Relaxed crystal structures

Nd6NpO12 (R-3), relaxed in r2SCAN:
{"group": "R-3", "cell": {"a": 10.288, "c": 9.791}, "sites": [["Nd", "18f", 0.043, 0.2545, 0.6435], ["Np", "3a", 0, 0, 0], ["O", "18f", 0.0351, 0.2242, 0.4016], ["O", "18f", 0.0409, 0.1907, 0.8913]]}

Na6CrF12 (P-1), relaxed in r2SCAN:
{"group": "P-1", "cell": {"a": 6.209, "b": 6.42, "c": 6.81, "alpha": 98.13, "beta": 105.32, "gamma": 93.43}, "sites": [["Na", "2i", 0.1914, 0.6076, 0.3252], ["Na", "2i", 0.3227, 0.1352, 0.5741], ["Na", "2i", 0.3868, 0.6687, 0.854], ["Cr", "1a", 0, 0, 0], ["F", "2i", 0.0046, 0.2791, 0.0831], ["F", "2i", 0.0663, 0.9555, 0.2646], ["F", "2i", 0.1312, 0.4333, 0.5839], ["F", "2i", 0.2842, 0.0317, 0.0131], ["F", "2i", 0.4233, 0.8176, 0.5969], ["F", "2i", 0.4587, 0.6313, 0.1776]]}

Cs6VF12 (R-3), relaxed in r2SCAN:
{"group": "R-3", "cell": {"a": 12.737, "c": 11.474}, "sites": [["Cs", "18f", 0.0258, 0.2317, 0.6502], ["V", "3a", 0, 0, 0], ["F", "18f", 0.0187, 0.1228, 0.9106], ["F", "18f", 0.019, 0.2257, 0.397]]}

TlAg6F12 (R-3), relaxed in r2SCAN:
{"group": "R-3", "cell": {"a": 10.231, "c": 9.505}, "sites": [["Tl", "3a", 0, 0, 0], ["Ag", "18f", 0.0386, 0.2523, 0.6481], ["F", "18f", 0.012, 0.2254, 0.3954], ["F", "18f", 0.0353, 0.1941, 0.8783]]}

Ag6IrF12 (R-3), relaxed in r2SCAN:
{"group": "R-3", "cell": {"a": 10.037, "c": 9.741}, "sites": [["Ag", "18f", 0.0386, 0.2497, 0.6487], ["Ir", "3a", 0, 0, 0], ["F", "18f", 0.0197, 0.2273, 0.395], ["F", "18f", 0.0559, 0.1841, 0.8932]]}

AgHg6F12 (R-3), relaxed in r2SCAN:
{"group": "R-3", "cell": {"a": 10.554, "c": 9.379}, "sites": [["Ag", "3a", 0, 0, 0], ["Hg", "18f", 0.0504, 0.2574, 0.653], ["F", "18f", 0.0391, 0.2169, 0.3949], ["F", "18f", 0.0405, 0.225, 0.8948]]}

Ag6ScF12 (R-3), relaxed in r2SCAN:
{"group": "R-3", "cell": {"a": 10.192, "c": 9.331}, "sites": [["Ag", "18f", 0.0454, 0.2522, 0.6517], ["Sc", "3a", 0, 0, 0], ["F", "18f", 0.0155, 0.2337, 0.4031], ["F", "18f", 0.0426, 0.1829, 0.8819]]}
